Relaxed structures: P63/mmc MnSb(10-10) on Pm-3m PdCu3(110)

3 cells of MnSb(10-10) on 4 of PdCu3(110), with [1-21-3] along [001]; the film is strained by +3.9% and +2.6% in the plane and −3.5% along its normal. The learned potential PET-MAD placed the film on the substrate, for up to three pairs of terminations. DFT then relaxed up to 6 Å on each side of the interface, with the rest of the substrate held and the rest of the film rigid, and the same atoms of each slab alone.

The interface (60 Cu, 24 Mn, 20 Pd and 24 Sb atoms), relaxed in r2SCAN+rVV10:
128
Lattice="7.3305 0 0 0 10.3669 0 0 0 38.4" pbc="T T F"
Cu 1.831 1.351 6.546
Cu 5.496 1.351 6.546
Cu 1.831 3.83 6.546
Cu 5.496 3.83 6.546
Cu 1.831 6.534 6.546
Cu 5.496 6.534 6.546
Cu 1.831 9.013 6.546
Cu 5.496 9.013 6.546
Pd 3.664 -0.001 7.649
Pd 7.33 -0.001 7.649
Pd 3.664 5.183 7.649
Pd 7.33 5.183 7.649
Cu 3.664 2.591 7.666
Cu 7.329 2.591 7.666
Cu 3.664 7.775 7.666
Cu 7.329 7.775 7.666
Cu 1.833 1.292 9.005
Cu 5.498 1.292 9.005
Cu 1.832 3.892 9.007
Cu 5.498 3.892 9.007
Cu 1.833 6.476 9.005
Cu 5.498 6.476 9.005
Cu 1.832 9.075 9.007
Cu 5.498 9.075 9.007
Cu 0 0 10.265
Cu 3.666 0 10.265
Pd 0.001 2.591 10.277
Pd 3.666 2.591 10.277
Cu 0 5.183 10.265
Cu 3.666 5.183 10.265
Pd 0.001 7.775 10.277
Pd 3.666 7.775 10.277
Cu 1.833 1.296 11.547
Cu 5.498 1.296 11.547
Cu 1.833 3.888 11.547
Cu 5.498 3.888 11.547
Cu 1.833 6.479 11.547
Cu 5.498 6.479 11.547
Cu 1.833 9.071 11.547
Cu 5.498 9.071 11.547
Pd 0 0 12.842
Pd 3.665 0 12.842
Cu 0 2.592 12.842
Cu 3.665 2.592 12.842
Pd 0 5.183 12.842
Pd 3.665 5.183 12.842
Cu 0 7.775 12.842
Cu 3.665 7.775 12.842
Cu 1.806 1.303 14.094
Cu 5.518 1.316 14.101
Cu 1.798 3.893 14.137
Cu 5.514 3.898 14.116
Cu 1.824 6.486 14.124
Cu 5.514 6.497 14.094
Cu 1.818 9.065 14.12
Cu 5.522 9.065 14.145
Pd 3.643 2.61 15.348
Cu 0.025 5.171 15.391
Cu 3.622 5.19 15.432
Pd 3.659 7.785 15.379
Cu 3.69 10.353 15.386
Cu 7.327 10.357 15.396
Pd 0 2.597 15.539
Pd 0.02 7.769 15.499
Cu 5.356 1.232 16.6
Cu 1.918 1.293 16.562
Cu 5.4 3.881 16.616
Cu 5.458 6.38 16.558
Cu 1.833 6.428 16.69
Cu 1.922 9.227 16.66
Cu 1.954 3.892 16.79
Cu 5.538 9.07 16.758
Cu 7.256 0.523 17.756
Cu 3.578 7.676 17.912
Cu 3.665 2.477 17.966
Pd 7.262 4.997 17.955
Pd 3.899 5.09 18.384
Pd 0.397 8.53 18.465
Sb 6.282 2.688 18.84
Cu 5.796 7.024 18.796
Pd 2.13 0.601 18.973
Sb 4.481 9.761 19.015
Sb 1.71 6.313 19.35
Mn 1.78 3.4 19.578
Mn 6.788 0.153 20.327
Mn 4.184 1.846 20.443
Mn 6.509 5.192 20.479
Mn 4.097 6.998 20.562
Mn 1.871 8.837 20.566
Sb 6.612 7.918 21.433
Sb 4.057 4.376 21.457
Sb 1.742 1.135 21.559
Sb 5.473 0.979 22.7
Sb 0.554 4.405 22.662
Sb 2.992 7.916 22.853
Mn 2.994 0.16 23.836
Mn 5.419 3.598 23.823
Mn 2.961 5.288 23.833
Mn 0.494 7.014 23.809
Mn 5.451 8.773 23.845
Mn 0.531 1.879 23.88
Sb 2.981 2.72 25.017
Sb 5.425 6.176 25.017
Sb 0.538 9.632 25.017
Sb 6.647 2.72 26.165
Sb 1.76 6.176 26.165
Sb 4.203 9.632 26.165
Mn 6.647 0.129 27.313
Mn 4.203 1.857 27.313
Mn 1.76 3.584 27.313
Mn 6.647 5.312 27.313
Mn 4.203 7.04 27.313
Mn 1.76 8.768 27.313
Sb 1.76 0.993 28.462
Sb 4.203 4.448 28.462
Sb 6.647 7.904 28.462
Sb 5.425 0.993 29.61
Sb 0.538 4.448 29.61
Sb 2.981 7.904 29.61
Mn 2.981 0.129 30.758
Mn 0.538 1.857 30.758
Mn 5.425 3.584 30.758
Mn 2.981 5.312 30.758
Mn 0.538 7.04 30.758
Mn 5.425 8.768 30.758
Sb 2.981 2.72 31.907
Sb 5.425 6.176 31.907
Sb 0.538 9.632 31.907

The strained slab of P63/mmc MnSb(10-10) alone (24 Mn and 24 Sb atoms), relaxed in r2SCAN+rVV10:
48
Lattice="7.3305 0 0 0 10.3669 0 0 0 25.92" pbc="T T F"
Sb 6.791 2.962 6.655
Sb 1.905 6.417 6.655
Sb 4.348 9.873 6.655
Mn 6.727 0.417 7.829
Mn 4.413 2.051 7.829
Mn 1.84 3.872 7.829
Mn 6.856 5.507 7.829
Mn 4.283 7.328 7.829
Mn 1.969 8.962 7.829
Sb 1.905 1.234 8.758
Sb 4.348 4.689 8.758
Sb 6.791 8.145 8.758
Sb 5.57 1.234 10.204
Sb 0.683 4.689 10.204
Sb 3.126 8.145 10.204
Mn 3.102 0.385 11.212
Mn 0.706 2.082 11.212
Mn 5.546 3.841 11.212
Mn 3.15 5.538 11.212
Mn 0.659 7.297 11.212
Mn 5.593 8.994 11.212
Sb 3.126 2.962 12.386
Sb 5.57 6.417 12.386
Sb 0.683 9.873 12.386
Sb 6.791 2.962 13.534
Sb 1.904 6.417 13.534
Sb 4.348 9.873 13.534
Mn 6.791 0.37 14.682
Mn 4.348 2.098 14.682
Mn 1.904 3.826 14.682
Mn 6.791 5.553 14.682
Mn 4.348 7.281 14.682
Mn 1.904 9.009 14.682
Sb 1.904 1.234 15.831
Sb 4.348 4.689 15.831
Sb 6.791 8.145 15.831
Sb 5.57 1.234 16.979
Sb 0.683 4.689 16.979
Sb 3.126 8.145 16.979
Mn 3.126 0.37 18.128
Mn 0.683 2.098 18.128
Mn 5.57 3.826 18.128
Mn 3.126 5.553 18.128
Mn 0.683 7.281 18.128
Mn 5.57 9.009 18.128
Sb 3.126 2.962 19.276
Sb 5.57 6.417 19.276
Sb 0.683 9.873 19.276

The interface (60 Cu, 24 Mn, 20 Pd and 24 Sb atoms), relaxed in r2SCAN+rVV10:
128
Lattice="7.3305 0 0 0 10.3669 0 0 0 38.4" pbc="T T F"
Pd 0 2.589 6.535
Pd 3.665 2.589 6.535
Pd 0 7.773 6.535
Pd 3.665 7.773 6.535
Cu 0 5.181 6.608
Cu 3.665 5.181 6.608
Cu 0 10.364 6.608
Cu 3.665 10.364 6.608
Cu 1.832 1.3 7.781
Cu 5.497 1.3 7.781
Cu 1.833 3.884 7.779
Cu 5.498 3.884 7.779
Cu 1.832 6.484 7.781
Cu 5.497 6.484 7.781
Cu 1.833 9.067 7.779
Cu 5.498 9.067 7.779
Pd 0 0 9.102
Pd 3.666 0 9.102
Cu 3.663 2.591 9.082
Cu 7.328 2.591 9.082
Pd 0 5.183 9.102
Pd 3.666 5.183 9.102
Cu 3.663 7.775 9.082
Cu 7.328 7.775 9.082
Cu 1.832 1.299 10.376
Cu 5.498 1.299 10.376
Cu 1.832 3.886 10.378
Cu 5.497 3.886 10.378
Cu 1.832 6.482 10.376
Cu 5.498 6.482 10.376
Cu 1.832 9.07 10.378
Cu 5.497 9.07 10.378
Cu 0 0 11.648
Cu 3.665 0 11.648
Pd 0 2.592 11.648
Pd 3.665 2.592 11.648
Cu 0 5.183 11.648
Cu 3.665 5.183 11.648
Pd 0 7.775 11.648
Pd 3.665 7.775 11.648
Cu 1.833 1.296 12.943
Cu 5.498 1.296 12.943
Cu 1.833 3.888 12.943
Cu 5.498 3.888 12.943
Cu 1.833 6.479 12.943
Cu 5.498 6.479 12.943
Cu 1.833 9.071 12.943
Cu 5.498 9.071 12.943
Pd 7.328 0.001 14.168
Cu 0.008 2.618 14.236
Cu 3.629 2.594 14.241
Pd 0.002 5.184 14.224
Pd 3.666 5.183 14.193
Cu -0.001 7.75 14.234
Cu 3.695 7.774 14.242
Pd 3.666 0.001 14.341
Cu 5.524 1.354 15.386
Cu 1.802 9.033 15.396
Cu 1.754 1.367 15.495
Cu 5.463 3.889 15.46
Cu 1.875 6.482 15.461
Cu 5.571 8.984 15.478
Cu 1.823 3.848 15.608
Cu 5.511 6.517 15.608
Cu 0.01 5.184 16.721
Cu 3.669 5.193 16.673
Cu 7.276 10.365 16.666
Pd 3.691 2.441 16.867
Pd 7.148 2.579 16.894
Pd 0.189 7.782 16.887
Pd 3.638 7.949 16.869
Cu 4.792 0.04 17.264
Cu 2.363 10.324 17.355
Cu 5.391 4.132 17.953
Cu 1.958 6.255 17.963
Cu 5.7 8.478 18.317
Cu 1.664 1.994 18.354
Cu 2.933 4.116 18.797
Cu 4.467 6.291 18.781
Cu 0.151 10.304 19
Sb 4.916 1.76 19.171
Sb 2.51 8.592 19.227
Sb 0.022 5.172 19.293
Mn 0.046 2.54 20.294
Mn 7.309 7.812 20.268
Mn 2.482 0.824 20.403
Mn 4.922 9.569 20.417
Mn 4.916 4.325 20.557
Mn 2.457 6.048 20.564
Sb 2.443 3.4 21.492
Sb 4.931 6.972 21.498
Sb 0.027 0 21.589
Sb 3.686 0.006 22.77
Sb 6.185 3.414 22.766
Sb 1.177 6.962 22.763
Mn 6.129 0.855 23.895
Mn 3.692 2.606 23.863
Mn 1.27 4.34 23.857
Mn 6.1 6.032 23.862
Mn 3.676 7.769 23.861
Mn 1.242 9.517 23.896
Sb 1.241 1.731 25.05
Sb 3.685 5.187 25.05
Sb 6.128 8.642 25.05
Sb 4.907 1.731 26.199
Sb 0.02 5.187 26.199
Sb 2.463 8.642 26.199
Mn 2.463 0.867 27.347
Mn 0.02 2.595 27.347
Mn 4.907 4.323 27.347
Mn 2.463 6.051 27.347
Mn 0.02 7.778 27.347
Mn 4.907 9.506 27.347
Sb 0.02 0.003 28.495
Sb 2.463 3.459 28.495
Sb 4.907 6.915 28.495
Sb 3.685 0.003 29.644
Sb 6.128 3.459 29.644
Sb 1.241 6.915 29.644
Mn 6.128 0.867 30.792
Mn 3.685 2.595 30.792
Mn 1.241 4.323 30.792
Mn 6.128 6.051 30.792
Mn 3.685 7.778 30.792
Mn 1.241 9.506 30.792
Sb 1.241 1.731 31.941
Sb 3.685 5.187 31.941
Sb 6.128 8.642 31.941
